Relaxed point defects in Y3BiO6 (R-3)

Each is one defect in a periodic cell, named by the atoms that it adds and removes. Nearby atoms may have rearranged, and its site needn't be the most stable one. Unless it was free, the lattice is the bulk crystal's, which may come from another functional.

One interstitial Pd atom (Bi6O36PdY18, charge +2), loosely relaxed in r2SCAN:
61
Lattice="4.8427 -8.3878 0 -4.8427 -8.3878 0 0 0 -11.4816" pbc="T T T"
O -1.199 -12.878 -10.705
O 1.804 -11.414 -10.748
O -0.92 -9.314 -10.683
Y -2.441 -5.315 -10.154
Y 1.448 -3.806 -10.188
O 3.11 -8.18 -10.05
Y 0.868 -7.815 -10.12
O -3.811 -7.091 -9.905
Bi -0.074 -11.232 -9.553
O -0.726 -4.041 -9.56
O 0.575 -1.601 -9.503
O 1.672 -5.851 -9.269
Y 3.151 -10.318 -9.245
O -1.06 -6.921 -9.223
Y -0.922 -14.601 -9.106
Y -2.425 -8.66 -9.008
O 0.868 -13.079 -8.49
O 1.18 -9.459 -8.463
O -2.225 -11.126 -8.32
Bi -0.045 -5.556 -7.738
Pd 0.683 -2.599 -7.729
O 3.655 -10.338 -7.048
O -0.836 -14.867 -6.906
O -2.562 -8.524 -6.806
Y 0.943 -13.378 -6.293
Y 1.519 -9.24 -6.269
O 0.715 -7.07 -6.181
O 1.054 -4.022 -6.163
Y -2.169 -10.745 -5.977
O -1.668 -5.323 -6.042
Bi -4.741 -8.335 -5.785
O 1.722 -11.377 -5.467
O -0.986 -12.542 -5.381
O -0.462 -9.49 -5.28
Y 2.452 -5.904 -5.286
Y -1.368 -7.408 -5.228
Y -0.942 -3.361 -5.198
O 2.876 -8.184 -4.672
O -3.667 -6.756 -4.652
O 0.927 -1.789 -4.582
Bi 0.132 -11.205 -3.78
O 2.184 -5.846 -3.066
O -1.203 -7.269 -3.033
O -0.85 -3.685 -3.037
Y 2.504 -8.089 -2.412
Y -3.344 -6.538 -2.421
Y 0.936 -2.219 -2.422
O -1.654 -10.962 -2.314
O 0.674 -12.833 -2.249
O 1.103 -9.843 -2.234
Bi 0.021 -5.619 -1.95
O -3.122 -8.633 -1.592
Y -1.434 -13.098 -1.45
O 3.807 -9.762 -1.539
O -0.595 -15.282 -1.384
Y 2.401 -11.535 -1.429
Y -0.896 -8.986 -1.427
O 1.26 -3.9 -0.854
O 0.848 -7.489 -0.83
O -2.026 -5.418 -0.842
Bi -4.789 -8.473 -0.002

One interstitial Pd atom (Bi6O36PdY18, charge +4), loosely relaxed in r2SCAN:
61
Lattice="4.8427 -8.3878 0 -4.8427 -8.3878 0 0 0 -11.4816" pbc="T T T"
Bi -4.812 -8.431 -11.441
O 1.771 -11.368 -10.763
O -1.187 -12.871 -10.709
O -0.951 -9.315 -10.697
Y -2.492 -5.298 -10.15
Y 1.45 -3.764 -10.184
Y 0.875 -7.837 -10.118
O 3.116 -8.173 -10.022
O -3.84 -7.088 -9.865
O -0.734 -4.052 -9.585
Bi -0.089 -11.215 -9.544
O 0.551 -1.598 -9.452
O 1.642 -5.838 -9.287
Y 3.136 -10.33 -9.218
O -1.069 -6.907 -9.232
Y -0.952 -14.563 -9.071
Y -2.427 -8.664 -8.983
O 0.874 -13.041 -8.452
O 1.164 -9.452 -8.428
O -2.266 -11.123 -8.269
Bi -0.059 -5.549 -7.796
Pd 0.642 -2.619 -7.69
O 3.556 -10.419 -6.993
O -0.869 -14.707 -6.832
O -2.464 -8.549 -6.757
Y 0.945 -13.376 -6.265
Y 1.549 -9.215 -6.251
O 0.699 -7.105 -6.17
O 1.097 -4.012 -6.103
O -1.692 -5.291 -6.016
Y -2.237 -10.68 -5.943
Bi -4.759 -8.313 -5.813
Y 2.387 -5.88 -5.261
O -0.928 -12.424 -5.162
O 1.668 -11.353 -5.182
Y -1.361 -7.359 -5.203
Y -0.9 -3.384 -5.153
O -0.436 -9.561 -5.083
O 2.916 -8.128 -4.691
O -3.668 -6.788 -4.673
O 0.826 -1.725 -4.591
Bi 0.109 -11.17 -3.795
O -1.17 -7.164 -2.995
O 2.079 -5.834 -3.022
O -0.778 -3.743 -2.98
O 0.637 -12.725 -2.478
O -1.58 -10.954 -2.545
O 1.056 -9.908 -2.427
Y 2.507 -8.059 -2.429
Y -3.35 -6.543 -2.438
Y 0.899 -2.171 -2.424
Bi 0.016 -5.601 -1.848
O 3.76 -9.747 -1.559
O -3.108 -8.626 -1.616
O -0.591 -15.239 -1.402
Y -1.458 -13.093 -1.447
Y 2.407 -11.534 -1.434
Y -0.905 -8.955 -1.433
O 0.873 -7.628 -0.857
O -2.185 -5.364 -0.866
O 1.38 -3.761 -0.872

One interstitial Pd atom (Bi6O36PdY18), loosely relaxed in r2SCAN:
61
Lattice="4.8427 -8.3878 0 -4.8427 -8.3878 0 0 0 -11.4816" pbc="T T T"
O 2.034 -11.397 -10.804
O -0.832 -9.31 -10.755
O -1.218 -12.949 -10.678
Y 0.919 -7.776 -10.102
Y -2.402 -5.253 -10.143
O -3.797 -7.02 -9.994
Y 1.471 -3.698 -10.041
O 3.132 -8.133 -9.946
O 0.634 -1.559 -9.816
Bi -0.041 -11.215 -9.618
O -1.03 -6.887 -9.389
O -0.663 -3.996 -9.36
Y 3.26 -10.326 -9.214
Y -2.368 -8.66 -9.19
O 1.729 -5.818 -9.133
Y -0.884 -14.616 -8.972
O -2.019 -10.967 -8.485
O 1.133 -9.472 -8.53
O 0.868 -13.095 -8.447
Bi -0.062 -5.549 -7.707
Pd 0.337 -0.838 -7.359
O 3.428 -10.245 -6.996
O -2.595 -8.439 -6.994
O -0.831 -14.915 -6.703
Y -2.37 -10.815 -6.272
Y 1.413 -9.289 -6.315
Y 0.92 -13.375 -6.246
O 0.629 -7.139 -6.203
O 1.03 -4.208 -6.157
O -1.683 -5.29 -6.066
O -1.073 -12.498 -5.464
O 1.672 -11.393 -5.356
O -0.65 -9.562 -5.409
Y -1.416 -7.433 -5.273
Y 2.321 -5.853 -5.301
Y -0.914 -3.35 -5.262
Bi -0.072 -16.636 -5.068
O 2.532 -8.214 -4.631
O -3.504 -6.547 -4.592
O 0.96 -1.948 -4.544
Bi -0.042 -11.172 -3.852
O -1.167 -7.271 -3.058
O 2.098 -5.757 -3.074
O -0.845 -3.716 -3.063
Y 2.421 -8.054 -2.405
Y -3.333 -6.461 -2.373
Y 0.931 -2.237 -2.373
O 0.633 -12.765 -2.263
O 1.036 -9.827 -2.279
O -1.692 -10.948 -2.184
Bi 0.02 -5.572 -1.938
O 3.777 -9.724 -1.652
O -0.633 -15.2 -1.583
O -3.132 -8.602 -1.581
Y 2.371 -11.491 -1.5
Y -1.458 -13.085 -1.399
Y -0.897 -8.955 -1.448
O 0.89 -7.467 -0.809
O -2.053 -5.379 -0.84
O 1.207 -3.896 -0.755
Bi 4.829 -8.384 -0.02

One interstitial Pd atom (Bi6O36PdY18, charge -2), loosely relaxed in r2SCAN:
61
Lattice="4.8427 -8.3878 0 -4.8427 -8.3878 0 0 0 -11.4816" pbc="T T T"
Bi -0.003 -16.687 -11.46
O -1.188 -12.956 -10.713
O 2.016 -11.457 -10.747
O -0.797 -9.308 -10.685
O 0.741 -1.653 -10.237
Y -2.382 -5.303 -10.108
Y 1.521 -3.745 -10.125
Y 0.913 -7.813 -10.045
O 3.133 -8.154 -9.88
O -3.77 -7.04 -9.844
Bi 0.017 -11.218 -9.575
O -0.598 -4.044 -9.485
O -1.035 -6.948 -9.273
Y 3.43 -10.344 -9.239
O 1.702 -5.841 -9.164
Y -2.473 -8.758 -9.128
Y -0.893 -14.596 -8.975
O -2.059 -11.043 -8.494
O 1.185 -9.515 -8.527
O 0.926 -13.073 -8.413
Bi -0.043 -5.527 -7.709
O 3.384 -10.509 -7.084
Pd 0.216 -0.842 -7.096
O -2.593 -8.519 -6.974
O -0.936 -14.692 -6.835
Y -2.38 -10.83 -6.287
Y 1.531 -9.322 -6.33
O 0.66 -7.156 -6.291
Y 0.886 -13.425 -6.207
O 1.07 -4.26 -6.098
O -1.669 -5.326 -6.013
O -0.569 -9.595 -5.555
O -1.038 -12.497 -5.31
O 1.687 -11.416 -5.259
Y -1.419 -7.496 -5.337
Y 2.356 -5.91 -5.305
Y -0.872 -3.377 -5.255
Bi 4.793 -8.43 -4.565
O -3.531 -6.611 -4.618
O 2.437 -8.219 -4.538
O 1.135 -2.075 -4.42
Bi -0.032 -11.094 -3.846
O -1.198 -7.391 -3.104
O 2.081 -5.782 -3.058
O -0.856 -3.643 -3.022
O 0.658 -12.759 -2.37
Y -3.363 -6.518 -2.409
Y 2.482 -8.075 -2.346
Y 0.932 -2.191 -2.253
O 1.087 -9.827 -2.152
O -1.682 -10.918 -2.068
Bi 0.025 -5.603 -2
O -0.639 -15.111 -1.569
Y -1.441 -13.072 -1.439
Y 2.365 -11.529 -1.447
O 3.767 -9.781 -1.374
Y -0.873 -8.954 -1.372
O -3.075 -8.573 -1.399
O 0.879 -7.415 -0.769
O -2.083 -5.432 -0.822
O 1.211 -4.028 -0.827

One interstitial Pd atom (Bi6O36PdY18, charge -4), loosely relaxed in r2SCAN:
61
Lattice="4.8427 -8.3878 0 -4.8427 -8.3878 0 0 0 -11.4816" pbc="T T T"
Bi 4.778 -8.479 -11.416
O -1.198 -12.818 -10.686
O 2.091 -11.337 -10.727
O -0.827 -9.333 -10.711
O -3.787 -6.982 -10.16
Y -2.379 -5.238 -10.195
Y 0.942 -7.838 -10.13
Y 1.469 -3.664 -10.078
O 3.132 -8.163 -9.818
O 0.652 -1.589 -9.751
Bi 0.02 -11.18 -9.57
O -1.059 -6.921 -9.475
O 1.685 -5.822 -9.381
O -0.654 -4.006 -9.299
Y -0.899 -14.549 -9.159
Y -2.438 -8.668 -9.173
Y 3.385 -10.298 -8.985
O 0.881 -13.079 -8.51
O -2.016 -10.989 -8.501
O 1.202 -9.497 -8.432
Bi -0.033 -5.646 -7.802
Pd -4.362 -7.818 -7.082
O -1.106 -14.751 -7.017
O -2.385 -8.58 -7.013
O 3.514 -10.329 -6.855
O 1.037 -4.2 -6.374
Y 0.84 -13.482 -6.304
Y -2.385 -10.79 -6.324
O 0.644 -7.249 -6.276
O -1.75 -5.374 -6.295
Y 1.516 -9.35 -6.229
O -1.132 -12.509 -5.567
O 1.659 -11.517 -5.359
O -0.601 -9.599 -5.342
Y -1.402 -7.416 -5.272
Y 2.261 -5.891 -5.35
Y -0.907 -3.503 -5.313
O 2.556 -8.179 -4.585
O 1.031 -2.14 -4.551
Bi 0.004 -0.037 -4.579
O -3.561 -6.437 -4.461
Bi -0.063 -11.27 -3.858
O 2.349 -5.741 -3.121
O -0.951 -3.563 -3.07
O -1.359 -7.498 -3.04
Bi 0.011 -5.622 -2.799
O 1.045 -9.893 -2.392
Y 2.496 -8.085 -2.354
Y 0.908 -2.182 -2.315
O 0.534 -12.791 -2.172
O -1.695 -10.897 -2.237
Y -3.452 -6.522 -2.243
Y 2.337 -11.566 -1.453
O 3.698 -9.792 -1.536
Y -1.557 -13.041 -1.377
Y -0.853 -8.971 -1.423
O -0.723 -15.173 -1.289
O -3.107 -8.646 -1.318
O 0.994 -7.717 -0.786
O -2.185 -5.355 -0.846
O 1.268 -3.685 -0.729

One interstitial Pd atom (Bi6O36PdY18, charge -3, atomic moments summing to 0.8 μB), loosely relaxed in r2SCAN:
61
Lattice="4.8427 -8.3878 0 -4.8427 -8.3878 0 0 0 -11.4816" pbc="T T T"
Bi -4.783 -8.304 -11.472
O 1.935 -11.469 -10.772
O -1.146 -12.917 -10.711
O -0.854 -9.244 -10.669
Y -2.394 -5.302 -10.108
Y 1.513 -3.726 -10.129
O 0.735 -1.607 -10.095
O 3.157 -8.165 -9.953
Y 0.912 -7.793 -10.017
O -3.749 -7.05 -9.775
Bi -0.011 -11.218 -9.556
O -0.628 -4.025 -9.631
Y 3.363 -10.361 -9.322
O 1.75 -5.843 -9.297
O -1.017 -6.899 -9.175
Y -2.432 -8.724 -9.071
Y -0.896 -14.592 -9.006
O 0.887 -13.044 -8.456
O -2.094 -11.041 -8.455
O 1.215 -9.497 -8.539
Bi 0.041 -5.434 -7.699
O 3.41 -10.561 -7.178
Pd 0.208 -0.858 -7.079
O -0.964 -14.691 -6.875
O -2.66 -8.522 -6.914
O 0.651 -7.115 -6.416
Y 1.569 -9.323 -6.326
O -1.638 -5.32 -6.255
Y 0.898 -13.456 -6.203
Y -2.344 -10.841 -6.215
O 1.085 -4.255 -5.963
O -0.529 -9.588 -5.621
Y -1.434 -7.464 -5.356
O -1.009 -12.517 -5.272
O 1.669 -11.441 -5.286
Y 2.379 -5.934 -5.254
Y -0.883 -3.376 -5.232
O -3.287 -6.405 -4.627
Bi 4.435 -8.777 -4.525
O 2.155 -8.07 -4.503
O -3.446 -10.416 -4.352
Bi -0.022 -11.078 -3.858
O -1.107 -7.384 -3.099
O 2.056 -5.742 -2.987
O -0.815 -3.722 -3.002
Y -3.401 -6.539 -2.534
O 0.641 -12.755 -2.4
Y 2.425 -8.063 -2.3
Y 0.973 -2.244 -2.258
O 1.099 -9.852 -2.107
O -1.636 -10.94 -2.002
Bi 0.003 -5.621 -1.951
O -0.656 -15.152 -1.568
Y 2.368 -11.56 -1.455
O -3.092 -8.607 -1.533
Y -1.428 -13.078 -1.427
Y -0.881 -8.958 -1.374
O 3.793 -9.81 -1.27
O -2.159 -5.47 -0.828
O 1.241 -4.004 -0.801
O 0.877 -7.461 -0.732

One interstitial Pd atom (Bi6O36PdY18, charge -1, atomic moments summing to 0.8 μB), loosely relaxed in r2SCAN:
61
Lattice="4.8427 -8.3878 0 -4.8427 -8.3878 0 0 0 -11.4816" pbc="T T T"
O 2.032 -11.407 -10.773
O -1.209 -12.913 -10.722
O -0.824 -9.3 -10.741
Y 0.911 -7.795 -10.1
Y -2.393 -5.267 -10.13
Y 1.486 -3.708 -10.106
O 0.671 -1.607 -10.078
O 3.125 -8.142 -9.926
O -3.788 -7.015 -9.927
Bi -0.018 -11.202 -9.613
O -1.041 -6.917 -9.356
O -0.64 -4.003 -9.389
Y 3.342 -10.312 -9.211
Y -2.434 -8.697 -9.18
O 1.699 -5.824 -9.215
Y -0.906 -14.581 -9.007
O 0.896 -13.062 -8.465
O -2.058 -10.985 -8.508
O 1.16 -9.481 -8.532
Bi -0.043 -5.55 -7.732
Pd 0.281 -0.742 -7.155
O 3.426 -10.309 -7.014
O -2.571 -8.455 -6.998
O -0.93 -14.734 -6.845
Y 0.873 -13.404 -6.265
Y -2.378 -10.812 -6.301
Y 1.464 -9.289 -6.329
O 0.638 -7.144 -6.228
O 1.041 -4.222 -6.167
O -1.69 -5.3 -6.093
O -0.623 -9.565 -5.469
O -1.067 -12.475 -5.398
O 1.667 -11.408 -5.35
Y -1.423 -7.444 -5.318
Y 2.341 -5.868 -5.335
Y -0.91 -3.372 -5.283
Bi 4.814 -8.359 -4.666
O 2.52 -8.211 -4.613
O -3.525 -6.538 -4.612
O 1.039 -2.037 -4.499
Bi -0.032 -11.133 -3.868
O -1.2 -7.314 -3.09
O 2.082 -5.77 -3.089
O -0.875 -3.673 -3.063
Y 2.449 -8.049 -2.388
Y -3.356 -6.473 -2.391
O 0.643 -12.755 -2.307
Y 0.921 -2.217 -2.317
O -1.697 -10.925 -2.162
O 1.059 -9.81 -2.235
Bi 0.009 -5.584 -1.994
O -0.65 -15.134 -1.589
Y 2.358 -11.494 -1.475
O 3.766 -9.746 -1.518
O -3.109 -8.59 -1.5
Y -1.459 -13.067 -1.441
Y -0.894 -8.952 -1.431
O 0.875 -7.434 -0.813
O -2.064 -5.393 -0.839
O 1.197 -3.956 -0.813
Bi -0.019 -16.717 -0.01

One interstitial Pd atom (Bi6O36PdY18, charge +1, atomic moments summing to 1 μB), loosely relaxed in r2SCAN:
61
Lattice="4.8427 -8.3878 0 -4.8427 -8.3878 0 0 0 -11.4816" pbc="T T T"
O -1.203 -12.895 -10.722
O 1.877 -11.408 -10.75
O -0.917 -9.288 -10.694
Y 1.459 -3.771 -10.183
Y 0.867 -7.805 -10.101
Y -2.426 -5.31 -10.122
O 3.113 -8.166 -10.015
O -3.803 -7.08 -9.855
O 0.617 -1.624 -9.758
Bi -0.066 -11.217 -9.569
O -0.714 -4.041 -9.514
O 1.681 -5.843 -9.262
Y 3.191 -10.297 -9.244
O -1.052 -6.924 -9.189
Y -0.921 -14.582 -9.09
Y -2.439 -8.693 -9.017
O 0.861 -13.06 -8.475
O 1.171 -9.475 -8.484
O -2.147 -11.06 -8.333
Bi -0.007 -5.536 -7.707
Pd 0.62 -2.602 -7.718
O 3.581 -10.22 -6.996
O -0.84 -14.873 -6.899
O -2.605 -8.519 -6.811
Y 0.942 -13.393 -6.279
Y 1.52 -9.265 -6.28
O 0.712 -7.115 -6.197
O -1.665 -5.329 -6.055
Y -2.196 -10.796 -6.022
O 1.102 -4.163 -6.012
Bi -4.758 -8.359 -5.786
O -0.968 -12.556 -5.363
O 1.725 -11.408 -5.429
O -0.496 -9.521 -5.319
Y -1.373 -7.43 -5.252
Y 2.434 -5.905 -5.27
Y -0.912 -3.362 -5.202
O 2.844 -8.202 -4.653
O -3.652 -6.748 -4.653
O 0.912 -1.806 -4.587
Bi 0.118 -11.192 -3.792
O -1.192 -7.281 -3.05
O 2.136 -5.841 -3.057
O -0.857 -3.687 -3.039
Y 2.505 -8.089 -2.418
Y -3.347 -6.529 -2.437
Y 0.935 -2.219 -2.421
O 0.68 -12.815 -2.262
O -1.662 -10.96 -2.29
O 1.101 -9.84 -2.223
Bi 0.017 -5.618 -1.95
O -3.117 -8.632 -1.604
O -0.606 -15.239 -1.497
Y -1.438 -13.099 -1.459
O 3.816 -9.762 -1.531
Y 2.401 -11.531 -1.425
Y -0.895 -8.98 -1.427
O 1.247 -3.909 -0.854
O 0.853 -7.483 -0.817
O -2.046 -5.428 -0.822
Bi -4.791 -8.417 -0.005

One interstitial Pd atom (Bi6O36PdY18, charge +3, atomic moments summing to 0.9 μB), loosely relaxed in r2SCAN:
61
Lattice="4.8427 -8.3878 0 -4.8427 -8.3878 0 0 0 -11.4816" pbc="T T T"
Bi -4.795 -8.461 -11.47
O 1.793 -11.404 -10.762
O -1.188 -12.885 -10.717
O -0.928 -9.325 -10.694
Y -2.457 -5.316 -10.156
Y 1.458 -3.791 -10.192
Y 0.874 -7.833 -10.123
O 3.117 -8.18 -10.037
O -3.821 -7.096 -9.891
Bi -0.078 -11.233 -9.556
O -0.722 -4.053 -9.576
O 0.566 -1.605 -9.484
O 1.663 -5.851 -9.285
Y 3.146 -10.33 -9.242
O -1.059 -6.922 -9.228
Y -0.93 -14.584 -9.093
Y -2.422 -8.668 -9.006
O 0.878 -13.067 -8.478
O 1.174 -9.466 -8.455
O -2.239 -11.127 -8.299
Bi -0.046 -5.561 -7.768
Pd 0.667 -2.617 -7.715
O 3.612 -10.391 -7.029
O -0.846 -14.797 -6.873
O -2.512 -8.547 -6.786
Y 0.946 -13.382 -6.289
Y 1.534 -9.234 -6.271
O 0.712 -7.093 -6.182
O 1.083 -4.026 -6.147
Y -2.19 -10.727 -5.965
O -1.675 -5.313 -6.039
Bi -4.745 -8.333 -5.807
O -0.955 -12.501 -5.278
O 1.708 -11.369 -5.333
Y 2.427 -5.899 -5.276
O -0.444 -9.523 -5.193
Y -1.359 -7.391 -5.219
Y -0.906 -3.381 -5.178
O 2.893 -8.162 -4.691
O -3.66 -6.778 -4.673
O 0.884 -1.767 -4.598
Bi 0.121 -11.197 -3.795
O 2.138 -5.851 -3.05
O -1.186 -7.231 -3.019
O -0.812 -3.721 -3.014
O 0.666 -12.796 -2.364
O -1.62 -10.966 -2.427
Y 2.515 -8.082 -2.427
Y -3.344 -6.554 -2.438
Y 0.922 -2.206 -2.435
O 1.087 -9.876 -2.337
Bi 0.023 -5.617 -1.906
O 3.791 -9.762 -1.554
O -3.111 -8.642 -1.605
Y -1.439 -13.104 -1.459
O -0.587 -15.268 -1.397
Y 2.41 -11.54 -1.435
Y -0.896 -8.979 -1.433
O -2.097 -5.399 -0.861
O 1.321 -3.844 -0.87
O 0.866 -7.566 -0.85
